Relaxed structures from a DFT study of CN adsorbed on Si-terminated hexagonal MoSi2(10-11)

They can include metastable forms and reference structures, such as a clean host or a free molecule. Learned potentials proposed many of the starting structures, and made any amorphous part.

A slab (CMo18NSi42), relaxed in rev-vdW-DF2 with the first 27 atoms held:
62
Lattice="10.3614 0 0 -1.1248 10.3002 0 0 0 22.5" pbc="T T F"
Si 4.466 0.665 6
Si 9.451 2.389 6.018
Si 7.545 4.098 6
Si 2.169 5.822 6.018
Si 0.262 7.532 6
Si 5.248 9.255 6.018
Si 1.502 1.751 6.596
Si 4.58 5.184 6.596
Si 7.659 8.617 6.596
Si 7.383 1.099 7.139
Mo 5.476 2.832 7.148
Si 0.1 4.532 7.139
Mo 8.555 6.265 7.148
Si 3.179 7.965 7.139
Mo 1.273 9.699 7.148
Mo 9.818 0.487 7.717
Mo 2.536 3.92 7.717
Mo 5.614 7.354 7.717
Si 3.408 1.566 8.296
Mo 8.417 3.292 8.287
Si 6.487 4.999 8.296
Mo 1.134 6.726 8.287
Si -0.796 8.433 8.296
Mo 4.213 10.159 8.287
Si 0.491 2.657 8.839
Si 3.57 6.09 8.839
Si 6.649 9.524 8.839
Si 1.387 0.37 9.368
Si 6.377 2.106 9.421
Si 4.474 3.802 9.368
Si 9.428 5.538 9.424
Si 7.535 7.241 9.377
Si 2.162 8.975 9.419
Si 1.454 4.905 10.03
Si 8.767 1.48 10.086
Si 4.563 8.334 10.075
Mo 2.342 2.56 10.484
Mo 5.425 5.968 10.544
Mo 8.504 9.425 10.473
Si 4.268 0.819 10.567
Si 0.081 7.721 10.584
Si 7.34 4.295 10.667
Mo 2.488 7.066 11.13
Mo 6.699 0.184 11.176
Mo 9.784 3.616 11.159
Mo 5.218 3.015 11.612
Mo 8.415 6.544 11.638
Mo 1.058 9.933 11.605
Si 0.309 1.278 11.839
Si 3.264 4.697 11.765
Si 6.438 8.115 11.827
Si 7.649 2.377 12.219
Si 0.436 5.812 12.196
Si 3.441 9.274 12.239
Si 8.752 0.008 12.821
Si 3.2 1.71 12.82
Si 4.426 6.944 12.827
Si 9.41 8.681 12.832
Si 1.465 3.438 12.866
Si 5.431 4.867 13.174
C 7.632 5.81 13.379
N 6.904 5.307 14.201

A slab (CMo18NSi42), relaxed in rev-vdW-DF2 with the first 27 atoms held:
62
Lattice="10.3614 0 0 -1.1248 10.3002 0 0 0 22.5" pbc="T T F"
Si 4.466 0.665 6
Si 9.451 2.389 6.018
Si 7.545 4.098 6
Si 2.169 5.822 6.018
Si 0.262 7.532 6
Si 5.248 9.255 6.018
Si 1.502 1.751 6.596
Si 4.58 5.184 6.596
Si 7.659 8.617 6.596
Si 7.383 1.099 7.139
Mo 5.476 2.832 7.148
Si 0.1 4.532 7.139
Mo 8.555 6.265 7.148
Si 3.179 7.965 7.139
Mo 1.273 9.699 7.148
Mo 9.818 0.487 7.717
Mo 2.536 3.92 7.717
Mo 5.614 7.354 7.717
Si 3.408 1.566 8.296
Mo 8.417 3.292 8.287
Si 6.487 4.999 8.296
Mo 1.134 6.726 8.287
Si -0.796 8.433 8.296
Mo 4.213 10.159 8.287
Si 0.491 2.657 8.839
Si 3.57 6.09 8.839
Si 6.649 9.524 8.839
Si 1.385 0.369 9.367
Si 6.369 2.108 9.431
Si 4.474 3.805 9.379
Si 9.454 5.53 9.422
Si 7.55 7.238 9.372
Si 2.152 8.934 9.404
Si 8.761 1.491 10.095
Si 1.51 4.896 10.068
Si 4.582 8.358 10.091
Si 4.198 0.785 10.506
Mo 2.382 2.539 10.51
Mo 5.434 5.995 10.487
Mo 8.451 9.433 10.517
Si 7.387 4.289 10.557
Si 0.054 7.687 10.568
Mo 2.505 7.03 11.139
Mo 9.842 3.623 11.18
Mo 6.623 0.281 11.333
Mo 5.351 3.079 11.621
Mo 8.342 6.476 11.604
Mo 1.015 9.873 11.605
Si 0.237 1.24 11.839
Si 3.42 4.703 11.851
Si 6.473 8.157 11.876
Si 0.388 5.859 12.217
Si 3.341 9.123 12.212
Si 7.813 2.569 12.286
C 5.472 1.098 12.804
Si 6.319 5.194 12.835
Si 9.376 8.556 12.827
Si 8.793 0.028 12.944
Si 1.554 3.516 12.857
Si 4.603 6.912 12.869
Si 2.774 1.515 12.965
N 4.577 1.765 13.374

A slab (CMo18NSi42), relaxed in rev-vdW-DF2 with the first 27 atoms held:
62
Lattice="10.3614 0 0 -1.1248 10.3002 0 0 0 22.5" pbc="T T F"
Si 4.466 0.665 6
Si 9.451 2.389 6.018
Si 7.545 4.098 6
Si 2.169 5.822 6.018
Si 0.262 7.532 6
Si 5.248 9.255 6.018
Si 1.502 1.751 6.596
Si 4.58 5.184 6.596
Si 7.659 8.617 6.596
Si 7.383 1.099 7.139
Mo 5.476 2.832 7.148
Si 0.1 4.532 7.139
Mo 8.555 6.265 7.148
Si 3.179 7.965 7.139
Mo 1.273 9.699 7.148
Mo 9.818 0.487 7.717
Mo 2.536 3.92 7.717
Mo 5.614 7.354 7.717
Si 3.408 1.566 8.296
Mo 8.417 3.292 8.287
Si 6.487 4.999 8.296
Mo 1.134 6.726 8.287
Si -0.796 8.433 8.296
Mo 4.213 10.159 8.287
Si 0.491 2.657 8.839
Si 3.57 6.09 8.839
Si 6.649 9.524 8.839
Si 1.382 0.365 9.362
Si 6.355 2.128 9.431
Si 4.468 3.808 9.382
Si 9.441 5.531 9.414
Si 7.562 7.231 9.363
Si 2.15 8.968 9.421
Si 8.742 1.474 10.086
Si 1.463 4.915 10.058
Si 4.543 8.341 10.1
Mo 2.356 2.562 10.473
Mo 5.434 5.992 10.483
Mo 8.461 9.42 10.529
Si 4.253 0.825 10.599
Si 7.37 4.242 10.589
Si 0.081 7.694 10.582
Mo 6.662 0.208 11.117
Mo 9.79 3.602 11.15
Mo 2.519 7.044 11.209
Mo 5.279 3.076 11.635
Mo 8.393 6.441 11.607
Mo 1.047 9.934 11.604
Si 0.348 1.291 11.763
Si 3.289 4.607 11.787
Si 6.503 7.983 11.756
Si 0.419 5.799 12.246
Si 7.71 2.38 12.299
Si 3.301 9.188 12.318
Si 3.197 1.743 12.838
Si 6.435 5.157 12.829
Si -0.891 8.565 12.793
Si 8.664 0.072 12.92
Si 1.41 3.392 12.873
Si 4.412 6.471 12.882
C 5.944 9.304 12.982
N 4.723 9.84 13.118
